Relaxed structures from a DFT study of the C54 TiSi2(001) / 11.9 F atoms per nm² / C54 TiSi2(001) junction

They can include metastable forms and reference structures, such as a clean host or a free molecule. Learned potentials proposed many of the starting structures, and made any amorphous part.

The stack (F7Si64Ti32), relaxed in r2SCAN under constraints:
103
Lattice="8.2279 0 0 -4.114 7.1682 0 0 0 37" pbc="T T F"
Ti 2.057 1.195 6.5
Si 4.834 1.195 6.5
Si 7.508 1.195 6.5
Ti -2.057 3.584 6.5
Si 0.72 3.584 6.5
Si 3.394 3.584 6.5
Si -3.394 5.973 6.5
Si -0.72 5.973 6.5
Ti 2.057 5.973 6.5
Ti 0 0 8.63
Si 2.777 0 8.63
Si 5.451 0 8.63
Si -1.337 2.389 8.63
Si 1.337 2.389 8.63
Ti 4.114 2.389 8.63
Ti 0 4.779 8.63
Si 2.777 4.779 8.63
Si 5.451 4.779 8.63
Si 0.718 1.2 10.769
Si 3.389 1.203 10.777
Ti 6.16 1.197 10.775
Si -0.737 3.577 10.77
Ti 2.053 3.59 10.783
Si 4.85 3.588 10.782
Ti -2.055 5.973 10.761
Si 0.721 5.968 10.776
Si 3.396 5.961 10.776
Si 1.365 0.033 12.871
Ti 4.12 0.007 12.904
Ti 0.024 2.413 12.92
Si 2.716 2.356 12.903
Si 5.475 2.38 12.94
Si -1.347 4.777 12.881
Si 1.408 4.825 12.934
Ti 4.124 4.771 12.933
Si 2.765 7.142 12.881
Si 7.558 1.08 14.885
Si -0.832 5.921 14.937
Si 3.663 3.199 14.954
Si 0.548 3.875 14.952
Si -3.387 6.105 14.985
Si 4.937 1.189 15.072
Ti 2.048 1.18 15.246
Ti 6.176 3.56 15.19
Ti 2.098 6.029 15.195
Si 2.071 3.616 16.65
F 0.388 1.311 16.849
Si 4.133 4.799 16.761
Ti 6.606 1.242 17.141
F 2.763 0.537 17.218
F -1.553 3.161 17.152
F 1.531 6.622 17.467
F 4.879 1.704 18.363
F -0.387 5.184 18.561
Ti -0.187 7.102 18.609
F 7.407 0.672 18.88
Si 2.135 3.499 19.007
Si 4.13 4.869 19.12
Ti 4.121 2.323 20.532
Ti -0.013 4.749 20.565
Si 2.551 0.011 20.668
Ti 8.091 0.023 20.685
Si 1.274 2.237 20.757
Si -2.606 4.563 20.809
Si 2.487 5.096 20.822
Si 1.127 7.093 20.819
Si -1.262 2.497 20.889
Si 3.352 1.139 22.773
Ti 6.143 1.15 22.849
Ti 2.035 3.545 22.833
Si 4.752 3.518 22.819
Si 0.678 1.145 22.92
Si -0.716 3.584 22.92
Ti -2.11 5.934 22.868
Si 0.644 5.898 22.867
Si 3.412 5.95 22.907
Si 2.762 2.345 24.975
Si 5.405 2.35 24.977
Ti -0.036 2.352 25.019
Si -1.375 4.749 25.007
Si 1.299 4.727 24.999
Ti 4.082 4.728 24.996
Si -2.822 7.13 25.007
Ti -0.044 7.128 24.978
Si 2.738 7.123 24.996
Ti 2.017 1.155 27.139
Si 4.794 1.155 27.139
Si 7.468 1.155 27.139
Si 0.68 3.545 27.139
Si 3.354 3.545 27.139
Ti 6.131 3.545 27.139
Si -0.76 5.934 27.139
Ti 2.017 5.934 27.139
Si 4.794 5.934 27.139
Si 1.297 2.35 29.269
Ti 4.074 2.35 29.269
Si 6.851 2.35 29.269
Ti -0.04 4.739 29.269
Si 2.737 4.739 29.269
Si 5.411 4.739 29.269
Si -1.377 7.129 29.269
Si 1.297 7.129 29.269
Ti 4.074 7.129 29.269

The stack (F7Si64Ti32), relaxed in r2SCAN under constraints:
103
Lattice="8.2279 0 0 -4.114 7.1682 0 0 0 37" pbc="T T F"
Ti 2.057 1.195 6.5
Si 4.834 1.195 6.5
Si 7.508 1.195 6.5
Ti -2.057 3.584 6.5
Si 0.72 3.584 6.5
Si 3.394 3.584 6.5
Si -3.394 5.973 6.5
Si -0.72 5.973 6.5
Ti 2.057 5.973 6.5
Ti 0 0 8.63
Si 2.777 0 8.63
Si 5.451 0 8.63
Si -1.337 2.389 8.63
Si 1.337 2.389 8.63
Ti 4.114 2.389 8.63
Ti 0 4.779 8.63
Si 2.777 4.779 8.63
Si 5.451 4.779 8.63
Si 0.71 1.202 10.797
Si 3.378 1.214 10.756
Ti 6.162 1.189 10.768
Si -0.729 3.573 10.799
Ti 2.055 3.59 10.778
Si 4.845 3.597 10.78
Ti -2.057 5.982 10.762
Si 0.729 5.959 10.756
Si 3.4 5.966 10.791
Ti 4.118 0.009 12.836
Si 1.334 0.026 12.891
Si 2.708 2.361 12.903
Si 5.442 2.393 12.885
Si -1.337 4.813 12.892
Si 1.4 4.828 12.917
Ti 4.129 4.778 12.945
Si 2.773 7.13 12.912
Ti -0.017 2.379 12.99
Si 0.555 3.868 14.929
Si 4.92 1.122 14.972
Si 3.695 3.196 14.984
Si -0.718 6.049 15.002
Si 7.52 1.052 15.085
Ti -2.089 3.683 15.094
Si -3.421 6.097 15.069
Ti 2.141 1.179 15.188
Ti 2.013 6.003 15.249
F -0.388 1.428 16.73
Si 2.043 3.578 16.663
Si 4.152 4.651 16.822
F -1.491 3.578 17.022
Ti 4.036 0.003 17.265
F 2.307 0.868 17.254
F 1.574 6.226 17.33
F 5.133 1.512 17.73
F -0.942 5.888 18.44
Ti -1.21 2.345 18.535
F 7.376 0.451 18.849
Si 1.179 3.624 18.895
Si 4.709 3.949 19.107
Ti -1.222 5.181 20.494
Si 5.684 2.58 20.727
Si 1.529 5.215 20.655
Si 4.259 0.315 20.833
Ti 6.995 0.39 20.763
Si 0.178 2.596 20.785
Ti 2.906 2.731 20.761
Si 1.621 0.446 20.884
Si 4.063 5.244 20.859
Si -1.944 3.973 22.788
Ti 0.819 3.962 22.844
Si -0.535 1.575 22.941
Si 2.168 1.578 22.939
Ti 4.924 1.584 22.931
Si 3.621 3.958 22.908
Si -0.551 6.319 22.859
Si 2.122 6.346 22.941
Ti -3.301 6.359 22.932
Ti 2.881 0.366 25.043
Si 5.659 0.372 25.04
Ti -1.251 2.787 25.033
Si 1.534 2.787 25.033
Si -2.543 5.143 25.025
Si 0.089 5.15 25.021
Ti 2.887 5.152 25.047
Si 0.093 0.386 25.052
Si 4.198 2.769 25.053
Ti 0.82 1.573 27.182
Si 3.597 1.573 27.182
Si 6.271 1.573 27.182
Si -0.517 3.963 27.182
Si 2.157 3.963 27.182
Ti 4.934 3.963 27.182
Si -1.957 6.352 27.182
Ti 0.82 6.352 27.182
Si 3.597 6.352 27.182
Si 1.54 0.379 29.313
Si 4.214 0.379 29.313
Ti 6.991 0.379 29.313
Si 0.1 2.768 29.313
Ti 2.877 2.768 29.313
Si 5.654 2.768 29.313
Ti -1.237 5.157 29.313
Si 1.54 5.157 29.313
Si 4.214 5.157 29.313

The stack (F7Si64Ti32), relaxed in r2SCAN under constraints:
103
Lattice="8.2279 0 0 -4.114 7.1682 0 0 0 37" pbc="T T F"
Ti 2.057 1.195 6.5
Si 4.834 1.195 6.5
Si 7.508 1.195 6.5
Ti -2.057 3.584 6.5
Si 0.72 3.584 6.5
Si 3.394 3.584 6.5
Si -3.394 5.973 6.5
Si -0.72 5.973 6.5
Ti 2.057 5.973 6.5
Ti 0 0 8.63
Si 2.777 0 8.63
Si 5.451 0 8.63
Si -1.337 2.389 8.63
Si 1.337 2.389 8.63
Ti 4.114 2.389 8.63
Ti 0 4.779 8.63
Si 2.777 4.779 8.63
Si 5.451 4.779 8.63
Si 0.726 1.191 10.774
Si 3.387 1.201 10.785
Ti 6.164 1.196 10.771
Si -0.731 3.575 10.762
Ti 2.051 3.591 10.784
Si 4.842 3.591 10.777
Ti -2.058 5.975 10.76
Si 0.719 5.974 10.782
Si 3.391 5.963 10.775
Si 1.348 0.011 12.888
Ti 4.106 0.001 12.926
Ti 0.037 2.417 12.912
Si 2.736 2.375 12.915
Si 5.492 2.394 12.917
Si -1.357 4.758 12.862
Si 1.394 4.827 12.938
Ti 4.12 4.774 12.94
Si 2.74 7.127 12.879
Si 7.571 1.076 14.847
Si -0.833 5.856 14.917
Si 4.937 1.262 15.007
Si 3.616 3.276 15.008
Si 0.622 3.823 14.975
Si -3.399 6.051 15.039
Ti 2.055 1.182 15.217
Ti -2.043 3.568 15.176
Ti 2.065 6.06 15.25
Si 2.045 3.566 16.783
F 0.383 1.199 16.926
Si 4.047 4.841 16.901
F 2.89 0.416 16.966
Ti 6.611 1.29 17.09
F -1.468 3.232 17.098
F 1.766 6.649 17.289
F 4.891 1.766 18.038
Ti 3.594 0.558 18.8
F -0.547 5.772 18.898
F 7.245 1.073 18.998
Si 2.088 2.547 19.069
Si 3.669 4.977 19.254
Ti -0.402 0.725 20.816
Si 0.826 3.142 20.921
Ti -0.444 5.551 20.884
Si 2.296 0.743 20.951
Si 4.975 0.67 21.019
Ti 3.759 3.077 20.996
Si -3.076 5.41 20.975
Si 2.219 5.644 20.961
Si -1.683 3.28 21.096
Si 0.35 1.909 23.078
Si 3.011 1.877 23.094
Ti 5.812 1.899 23.094
Ti 1.702 4.287 23.068
Si 4.456 4.298 23.094
Ti -2.449 6.689 23.109
Si 0.322 6.674 23.104
Si 3.033 6.675 23.065
Si -1.065 4.327 23.155
Si 0.948 0.714 25.241
Ti 3.738 0.702 25.235
Si 6.533 0.701 25.224
Ti -0.367 3.091 25.243
Si 2.43 3.093 25.229
Si 5.075 3.098 25.229
Si 0.967 5.473 25.228
Ti 3.744 5.486 25.229
Si -1.705 5.497 25.253
Si -1.091 1.9 27.378
Ti 1.686 1.9 27.378
Si 4.463 1.9 27.378
Ti -2.428 4.29 27.378
Si 0.349 4.29 27.378
Si 3.023 4.29 27.378
Si -3.765 6.679 27.378
Si -1.091 6.679 27.378
Ti 1.686 6.679 27.378
Ti -0.371 0.706 29.509
Si 2.406 0.706 29.509
Si 5.08 0.706 29.509
Si -1.708 3.095 29.509
Si 0.966 3.095 29.509
Ti 3.743 3.095 29.509
Si -3.148 5.485 29.509
Ti -0.371 5.485 29.509
Si 2.406 5.485 29.509

The stack (F7Si64Ti32), relaxed in r2SCAN under constraints:
103
Lattice="8.2279 0 0 -4.114 7.1682 0 0 0 37" pbc="T T F"
Ti 2.057 1.195 6.5
Si 4.834 1.195 6.5
Si 7.508 1.195 6.5
Ti -2.057 3.584 6.5
Si 0.72 3.584 6.5
Si 3.394 3.584 6.5
Si -3.394 5.973 6.5
Si -0.72 5.973 6.5
Ti 2.057 5.973 6.5
Ti 0 0 8.63
Si 2.777 0 8.63
Si 5.451 0 8.63
Si -1.337 2.389 8.63
Si 1.337 2.389 8.63
Ti 4.114 2.389 8.63
Ti 0 4.779 8.63
Si 2.777 4.779 8.63
Si 5.451 4.779 8.63
Si 0.734 1.189 10.776
Si 3.383 1.188 10.779
Ti 6.171 1.189 10.777
Si -0.723 3.589 10.769
Ti 2.058 3.584 10.769
Si 4.831 3.59 10.768
Ti -2.06 5.975 10.77
Si 0.726 5.984 10.775
Si 3.387 5.979 10.778
Ti 0.008 2.413 12.885
Si 2.766 2.385 12.913
Si 5.45 2.421 12.88
Si -1.328 4.766 12.894
Si 1.349 4.799 12.901
Ti 4.097 4.772 12.903
Si -2.776 7.159 12.914
Ti -0.011 7.163 12.929
Si 2.747 7.15 12.915
Si -0.637 1.167 14.938
Si 4.715 1.327 14.984
Si 3.335 3.542 15.036
Si 0.719 3.718 14.978
Si -3.3 5.904 14.988
Ti 2.067 1.143 15.086
Ti 6.166 3.558 15.094
Si -0.691 5.847 15.096
Ti 2.095 6.013 15.172
Si 6.237 1.645 16.886
Si 0.215 7.082 16.931
Ti -4.092 7.147 17.019
F 1.638 1.324 17.128
F 2.824 5.701 17.085
Ti 3.496 2.349 17.29
Si -2.213 4.471 17.398
F -2.47 6.055 17.889
F 4.614 3.994 18.18
F -1.169 4.285 18.715
F 2.474 2.817 18.907
Si 5.002 0.973 18.999
F 3.757 7.076 19.002
Ti 3.025 2.238 20.769
Ti 3.034 7.042 20.811
Si 5.819 2.275 20.901
Ti -1.087 4.594 20.896
Si 0.238 6.908 20.895
Si 1.709 4.782 21.033
Si -2.32 7.096 21.041
Si 0.208 2.168 21.058
Si 4.316 4.511 21.062
Ti 5.079 1.037 23.038
Si -0.386 1.032 23.092
Si 2.325 1.067 23.087
Si -1.796 3.416 23.078
Ti 0.967 3.444 23.088
Si 3.717 3.391 23.095
Ti -3.141 5.824 23.08
Si -0.397 5.823 23.087
Si 2.338 5.851 23.1
Ti -1.095 2.232 25.224
Si 1.691 2.235 25.223
Si 4.355 2.221 25.216
Si -2.424 4.612 25.212
Si 0.235 4.636 25.219
Ti 3.02 4.622 25.221
Si -3.882 7.016 25.222
Ti -1.096 7.02 25.222
Si 1.684 7.028 25.218
Ti 0.958 1.043 27.364
Si 3.735 1.043 27.364
Si 6.409 1.043 27.364
Si -0.379 3.432 27.364
Si 2.295 3.432 27.364
Ti 5.072 3.432 27.364
Si -1.819 5.821 27.364
Ti 0.958 5.821 27.364
Si 3.735 5.821 27.364
Si 0.238 2.237 29.494
Ti 3.015 2.237 29.494
Si 5.792 2.237 29.494
Ti -1.099 4.627 29.494
Si 1.678 4.627 29.494
Si 4.352 4.627 29.494
Si -2.436 7.016 29.494
Si 0.238 7.016 29.494
Ti 3.015 7.016 29.494

The stack (F7Si64Ti32), relaxed in r2SCAN under constraints:
103
Lattice="8.2279 0 0 -4.114 7.1682 0 0 0 37" pbc="T T F"
Ti 2.057 1.195 6.5
Si 4.834 1.195 6.5
Si 7.508 1.195 6.5
Ti -2.057 3.584 6.5
Si 0.72 3.584 6.5
Si 3.394 3.584 6.5
Si -3.394 5.973 6.5
Si -0.72 5.973 6.5
Ti 2.057 5.973 6.5
Ti 0 0 8.63
Si 2.777 0 8.63
Si 5.451 0 8.63
Si -1.337 2.389 8.63
Si 1.337 2.389 8.63
Ti 4.114 2.389 8.63
Ti 0 4.779 8.63
Si 2.777 4.779 8.63
Si 5.451 4.779 8.63
Si 0.737 1.185 10.779
Si 3.379 1.212 10.783
Ti 6.165 1.21 10.773
Si -0.74 3.596 10.772
Ti 2.061 3.576 10.766
Si 4.843 3.585 10.801
Ti -2.057 5.973 10.775
Si 0.721 5.983 10.756
Si 3.393 5.968 10.775
Si 1.343 4.796 12.837
Si 6.879 0.022 12.871
Ti 0.008 2.408 12.888
Si -1.379 4.772 12.946
Ti 4.102 4.783 12.948
Si -2.75 7.158 12.931
Ti -0.014 7.159 12.889
Si 2.771 2.404 12.951
Si 5.48 2.405 12.953
Si -0.594 1.12 14.938
Si 0.737 3.774 14.924
Si 4.772 1.162 14.986
Si -0.756 5.911 15.023
Ti 2.031 6.004 14.988
Ti 2.127 1.148 15.144
Si 3.264 3.607 15.118
Si 4.732 6.09 15.088
Ti 6.082 3.639 15.198
Si 6.273 0.946 16.808
Ti 4.207 2.365 17.118
F 2.629 0.952 17.236
Ti -2.12 6.086 17.174
F 5.598 4.04 17.261
Si 3.477 6.229 17.281
F 1.652 3.383 17.834
F -0.203 5.199 17.945
F -0.606 2.827 18.434
Si 0.488 3.948 18.833
F 4.527 2.33 19.121
F -2.337 6.537 19.172
Si 2.849 5.569 19.515
Ti 5.114 2.159 21.034
Ti -3.001 6.916 21.005
Si 2.352 7.127 21.129
Si -0.306 2.113 21.213
Si -1.631 4.293 21.229
Ti 1.082 4.525 21.18
Si 4.069 4.545 21.194
Si 2.29 2.023 21.268
Si -0.22 7.072 21.288
Si 1.745 0.913 23.333
Si 4.464 0.995 23.339
Si 0.33 3.309 23.314
Si 5.875 3.296 23.331
Ti 3.093 3.354 23.273
Ti -0.996 5.718 23.279
Si 1.803 5.764 23.283
Si 4.447 5.763 23.28
Ti 7.235 0.929 23.379
Si 3.821 2.172 25.441
Si -0.263 4.535 25.439
Si 2.369 4.546 25.435
Ti 5.168 4.543 25.439
Si -1.709 6.913 25.441
Ti 1.069 6.928 25.449
Ti 1.051 2.143 25.461
Si 6.5 2.155 25.471
Si 3.854 6.913 25.477
Si 0.335 0.958 27.593
Ti 3.112 0.958 27.593
Si 5.889 0.958 27.593
Ti -1.002 3.348 27.593
Si 1.775 3.348 27.593
Si 4.449 3.348 27.593
Si -2.339 5.737 27.593
Si 0.335 5.737 27.593
Ti 3.112 5.737 27.593
Si -0.282 2.153 29.724
Si 2.392 2.153 29.724
Ti 5.169 2.153 29.724
Si -1.722 4.542 29.724
Ti 1.055 4.542 29.724
Si 3.832 4.542 29.724
Ti -3.059 6.932 29.724
Si -0.282 6.932 29.724
Si 2.392 6.932 29.724

The stack (F7Si64Ti32), relaxed in r2SCAN under constraints:
103
Lattice="8.2279 0 0 -4.114 7.1682 0 0 0 37" pbc="T T F"
Ti 2.057 1.195 6.5
Si 4.834 1.195 6.5
Si 7.508 1.195 6.5
Ti -2.057 3.584 6.5
Si 0.72 3.584 6.5
Si 3.394 3.584 6.5
Si -3.394 5.973 6.5
Si -0.72 5.973 6.5
Ti 2.057 5.973 6.5
Ti 0 0 8.63
Si 2.777 0 8.63
Si 5.451 0 8.63
Si -1.337 2.389 8.63
Si 1.337 2.389 8.63
Ti 4.114 2.389 8.63
Ti 0 4.779 8.63
Si 2.777 4.779 8.63
Si 5.451 4.779 8.63
Si 0.736 1.19 10.758
Si 3.402 1.177 10.783
Ti 6.175 1.188 10.779
Si -0.734 3.592 10.766
Ti 2.059 3.578 10.756
Si 4.84 3.582 10.792
Ti -2.06 5.979 10.774
Si 0.725 5.976 10.774
Si 3.382 5.981 10.781
Si 1.347 0.037 12.922
Si 6.912 0.02 12.924
Ti 0.006 2.384 12.876
Si 2.75 2.358 12.888
Si 5.449 2.363 12.93
Si -1.315 4.769 12.9
Si 1.356 4.783 12.88
Ti 4.123 4.792 12.917
Ti 0.006 7.152 12.951
Si 3.319 3.502 14.92
Si 0.672 3.71 14.94
Ti 2.154 5.935 15.046
Si -3.247 5.999 15.025
Si 4.774 1.233 15.065
Si -0.726 1.302 15.056
Ti 6.166 3.555 15.12
Ti 2.032 1.238 15.198
Si -0.705 5.917 15.155
Si 3.898 6.993 16.804
F 5.971 3.551 17.027
Si 0.569 6.562 17.014
F 2.155 1.76 17.085
Ti 6.122 1.523 17.373
F 0.978 3.606 18.25
F 4.421 1.974 18.376
Ti 2.563 2.308 18.945
Si 0.663 5.157 18.897
F 2.483 0.279 19.046
F -1.323 2.464 19.026
F 3.315 4.089 19.011
Si 2.374 6.845 19.272
Ti 2.621 4.597 20.938
Ti 6.646 2.287 20.959
Si -0.243 4.65 21.012
Si 3.952 6.871 21.047
Ti -1.617 7.128 20.976
Si 5.122 0.044 21.145
Si 1.165 2.363 21.079
Si 3.85 2.184 21.221
Si 5.443 4.786 21.165
Ti 0.435 1.079 23.166
Si 3.192 1.062 23.243
Si 5.942 1.078 23.2
Si -0.878 3.482 23.205
Si 1.811 3.482 23.179
Ti 4.599 3.495 23.216
Si -2.305 5.886 23.237
Ti 0.459 5.85 23.193
Si 3.219 5.854 23.162
Si -0.271 2.283 25.329
Ti 2.516 2.285 25.339
Si 5.302 2.272 25.337
Ti -1.595 4.672 25.345
Si 1.199 4.664 25.333
Si 3.845 4.681 25.333
Si -0.26 7.047 25.347
Si -2.932 7.076 25.345
Ti 2.523 7.051 25.332
Si 1.795 1.088 27.482
Ti 4.572 1.088 27.482
Si 7.349 1.088 27.482
Ti 0.458 3.478 27.482
Si 3.235 3.478 27.482
Si 5.909 3.478 27.482
Si -0.879 5.867 27.482
Si 1.795 5.867 27.482
Ti 4.572 5.867 27.482
Si 1.178 2.283 29.612
Si 3.852 2.283 29.612
Ti 6.629 2.283 29.612
Si -0.262 4.672 29.612
Ti 2.515 4.672 29.612
Si 5.292 4.672 29.612
Ti -1.599 7.062 29.612
Si 1.178 7.062 29.612
Si 3.852 7.062 29.612

The stack (F7Si64Ti32), relaxed in r2SCAN under constraints:
103
Lattice="8.2279 0 0 -4.114 7.1682 0 0 0 37" pbc="T T F"
Ti 2.057 1.195 6.5
Si 4.834 1.195 6.5
Si 7.508 1.195 6.5
Ti -2.057 3.584 6.5
Si 0.72 3.584 6.5
Si 3.394 3.584 6.5
Si -3.394 5.973 6.5
Si -0.72 5.973 6.5
Ti 2.057 5.973 6.5
Ti 0 0 8.63
Si 2.777 0 8.63
Si 5.451 0 8.63
Si -1.337 2.389 8.63
Si 1.337 2.389 8.63
Ti 4.114 2.389 8.63
Ti 0 4.779 8.63
Si 2.777 4.779 8.63
Si 5.451 4.779 8.63
Si 0.726 1.193 10.791
Si 3.387 1.209 10.78
Ti 6.172 1.196 10.766
Si -0.72 3.56 10.771
Ti 2.056 3.588 10.778
Si 4.833 3.608 10.769
Ti -2.062 5.976 10.752
Si 0.724 5.973 10.783
Si 3.383 5.971 10.794
Si -1.378 4.756 12.836
Si 1.349 0.007 12.886
Ti 4.124 0.019 12.916
Si 2.708 2.368 12.905
Si 5.471 2.423 12.861
Si 1.397 4.803 12.92
Si 2.781 7.163 12.924
Ti -0.009 2.371 12.976
Ti 4.11 4.78 12.959
Si 5.114 1.256 14.921
Si 0.551 3.832 14.925
Si -0.864 5.875 14.852
Si 3.686 3.203 14.993
Si 7.599 1.076 15.14
Ti -2.091 3.677 15.126
Si -3.448 6.097 15.082
Ti 2.209 1.111 15.169
Ti 2.017 5.989 15.205
Si 2.005 3.502 16.664
F -0.389 1.439 16.799
Si 4.04 4.703 16.848
F 2.834 0.608 17.113
F -1.621 3.58 17.089
F 1.17 6.28 17.093
F 5.137 1.458 17.867
Ti -0.025 7.005 18.448
Ti 6.875 2.338 18.57
F -1.494 5.765 18.609
F 7.295 0.48 18.906
Si 1.112 3.657 18.851
Si 4.327 3.982 19.139
Ti -1.522 5.348 20.611
Si 1.273 5.377 20.566
Si 5.486 2.745 20.724
Si 4.011 0.524 20.821
Ti 6.75 0.534 20.808
Si -0.102 2.839 20.778
Ti 2.651 2.891 20.801
Si 1.35 0.661 20.94
Si 3.798 5.364 20.885
Si -2.208 4.12 22.834
Ti 0.566 4.149 22.84
Ti 4.68 1.749 22.924
Si -0.773 1.759 22.948
Si 3.353 4.117 22.935
Ti -3.561 6.529 22.935
Si -0.809 6.501 22.881
Si 1.915 1.759 22.981
Si 1.869 6.514 22.952
Si 5.412 0.542 25.049
Si 1.273 2.963 25.048
Si -2.802 5.312 25.038
Si -0.169 5.316 25.031
Ti 2.627 0.533 25.061
Si -0.164 0.555 25.06
Si 3.947 2.924 25.065
Ti -1.505 2.95 25.051
Ti 2.629 5.319 25.061
Ti 0.566 1.74 27.195
Si 3.343 1.74 27.195
Si 6.017 1.74 27.195
Si -0.771 4.129 27.195
Si 1.903 4.129 27.195
Ti 4.68 4.129 27.195
Si -2.211 6.519 27.195
Ti 0.566 6.519 27.195
Si 3.343 6.519 27.195
Si 1.286 0.545 29.325
Si 3.96 0.545 29.325
Ti 6.737 0.545 29.325
Si -0.154 2.935 29.325
Ti 2.623 2.935 29.325
Si 5.4 2.935 29.325
Ti -1.491 5.324 29.325
Si 1.286 5.324 29.325
Si 3.96 5.324 29.325

The stack (F7Si64Ti32), relaxed in r2SCAN under constraints:
103
Lattice="8.2279 0 0 -4.114 7.1682 0 0 0 37" pbc="T T F"
Ti 2.057 1.195 6.5
Si 4.834 1.195 6.5
Si 7.508 1.195 6.5
Ti -2.057 3.584 6.5
Si 0.72 3.584 6.5
Si 3.394 3.584 6.5
Si -3.394 5.973 6.5
Si -0.72 5.973 6.5
Ti 2.057 5.973 6.5
Ti 0 0 8.63
Si 2.777 0 8.63
Si 5.451 0 8.63
Si -1.337 2.389 8.63
Si 1.337 2.389 8.63
Ti 4.114 2.389 8.63
Ti 0 4.779 8.63
Si 2.777 4.779 8.63
Si 5.451 4.779 8.63
Si 0.733 1.184 10.782
Si 3.374 1.213 10.786
Ti 6.16 1.213 10.772
Si -0.745 3.595 10.77
Ti 2.055 3.577 10.768
Si 4.839 3.587 10.799
Ti -2.06 5.974 10.772
Si 0.718 5.983 10.759
Si 3.386 5.968 10.773
Si 1.323 4.783 12.846
Si 6.869 0.021 12.867
Ti 0 2.411 12.89
Si -1.39 4.77 12.945
Ti 4.088 4.779 12.942
Si -2.761 7.15 12.928
Ti -0.022 7.157 12.897
Si 2.761 2.408 12.956
Si 5.472 2.412 12.952
Si -0.596 1.12 14.931
Si 4.78 1.173 14.986
Si 0.724 3.763 14.953
Si -0.786 5.908 15.02
Ti 1.999 6.008 14.978
Ti 2.114 1.15 15.137
Si 3.259 3.618 15.132
Si 4.684 6.07 15.083
Ti 6.072 3.651 15.209
Si 6.305 0.929 16.81
Ti 4.239 2.349 17.123
F 2.603 0.953 17.199
Ti -2.205 6.141 17.157
F 5.641 4.05 17.286
Si 3.39 6.147 17.263
F -0.375 5.549 18.089
F -0.168 3.118 18.18
F 2.761 3.296 18.253
F 4.894 2.16 19.12
Si 2.705 4.795 19.107
F -2.493 6.685 19.124
Si -0.034 4.344 19.204
Ti 5.354 2.078 20.995
Ti -2.827 6.895 21.018
Si -1.532 4.389 21.075
Si 4.038 4.593 21.069
Si 2.667 6.899 21.145
Si -0.103 2.135 21.198
Ti 1.297 4.514 21.231
Si 2.52 1.966 21.282
Si 0.035 6.949 21.26
Ti 3.317 3.324 23.243
Si 1.957 0.878 23.336
Si 4.676 0.934 23.311
Si 0.532 3.275 23.316
Si 6.105 3.266 23.269
Ti -0.799 5.659 23.253
Si 2.007 5.737 23.301
Si 4.646 5.719 23.274
Ti 7.439 0.914 23.362
Si 4.026 2.124 25.416
Si 6.695 2.121 25.449
Si -0.06 4.499 25.431
Si 2.575 4.497 25.426
Ti 5.373 4.494 25.423
Si -1.502 6.865 25.423
Ti 1.268 6.892 25.445
Ti 1.251 2.102 25.45
Si 4.053 6.869 25.452
Si 0.533 0.916 27.579
Ti 3.309 0.916 27.579
Si 6.086 0.916 27.579
Ti -0.804 3.306 27.579
Si 1.972 3.306 27.579
Si 4.646 3.306 27.579
Si -2.142 5.695 27.579
Si 0.533 5.695 27.579
Ti 3.309 5.695 27.579
Si -0.085 2.111 29.71
Si 2.59 2.111 29.71
Ti 5.366 2.111 29.71
Si -1.524 4.5 29.71
Ti 1.252 4.5 29.71
Si 4.029 4.5 29.71
Ti -2.861 6.89 29.71
Si -0.085 6.89 29.71
Si 2.59 6.89 29.71

The stack (F7Si60Ti30), relaxed in r2SCAN under constraints:
97
Lattice="8.2279 0 0 -4.114 7.1682 0 0 0 37" pbc="T T F"
Ti 2.057 1.195 6.5
Si 4.834 1.195 6.5
Si 7.508 1.195 6.5
Ti -2.057 3.584 6.5
Si 0.72 3.584 6.5
Si 3.394 3.584 6.5
Si -3.394 5.973 6.5
Si -0.72 5.973 6.5
Ti 2.057 5.973 6.5
Ti 0 0 8.63
Si 2.777 0 8.63
Si 5.451 0 8.63
Si -1.337 2.389 8.63
Si 1.337 2.389 8.63
Ti 4.114 2.389 8.63
Ti 0 4.779 8.63
Si 2.777 4.779 8.63
Si 5.451 4.779 8.63
Si 0.717 1.203 10.755
Si 3.408 1.174 10.771
Ti 6.178 1.189 10.766
Si -0.733 3.597 10.782
Ti 2.055 3.591 10.777
Si 4.849 3.569 10.789
Ti -2.046 5.966 10.76
Si 0.743 5.978 10.791
Si 3.394 5.963 10.781
Si 1.359 0.021 12.83
Ti 0.008 2.395 12.904
Si 2.778 2.358 12.86
Si 5.479 2.373 12.923
Si -1.333 4.79 12.931
Ti 4.124 4.764 12.933
Si 2.75 7.14 12.91
Si 1.364 4.795 12.956
Ti 0.008 7.163 12.972
Si 7.422 1.148 14.931
Si 3.367 3.385 14.945
Si -3.324 6.143 14.886
Ti 2.016 1.194 15.011
Si 0.768 3.643 15.042
Ti -2.068 3.61 15.114
Si -0.742 5.942 15.103
Si 4.841 1.203 15.2
Ti 2.149 5.963 15.238
F 1.754 1.407 17.021
F 2.813 6.046 17.114
F -2.193 3.902 17.194
Ti -0.205 4.543 17.25
Si 0.241 7.097 17.223
F -0.586 2.105 17.731
F -2.838 6.337 18.01
F 1.515 4.137 18.069
Si 2.329 0.384 18.239
Ti 1.964 6.036 19.025
Si 4.796 1.266 19.218
Si 7.19 1.373 19.203
Ti 5.594 3.819 19.338
F 3.781 4.82 19.305
Si -0.487 5.174 19.774
Si 1.364 1.473 19.993
Ti 3.665 0.165 21.401
Si 6.48 0.16 21.396
Ti -0.513 2.632 21.42
Si 4.938 2.555 21.431
Ti 3.678 4.952 21.369
Si -1.963 4.946 21.547
Si 1.088 4.983 21.458
Si 0.757 0.038 21.645
Si 2.455 2.714 21.564
Si 0.245 1.405 23.601
Si 2.936 1.375 23.594
Ti 5.712 1.375 23.583
Si -1.178 3.775 23.595
Ti 1.585 3.778 23.649
Si 4.386 3.784 23.6
Si 0.282 6.151 23.552
Si 2.911 6.153 23.596
Ti -2.487 6.156 23.68
Si 2.326 0.186 25.758
Si 5 0.186 25.758
Ti 7.777 0.186 25.758
Si 0.886 2.575 25.758
Ti 3.663 2.575 25.758
Si 6.44 2.575 25.758
Ti -0.451 4.965 25.758
Si 2.326 4.965 25.758
Si 5 4.965 25.758
Ti 1.606 1.381 27.888
Si 4.383 1.381 27.888
Si 7.057 1.381 27.888
Si 0.269 3.77 27.888
Si 2.943 3.77 27.888
Ti 5.72 3.77 27.888
Si -1.171 6.159 27.888
Ti 1.606 6.159 27.888
Si 4.383 6.159 27.888
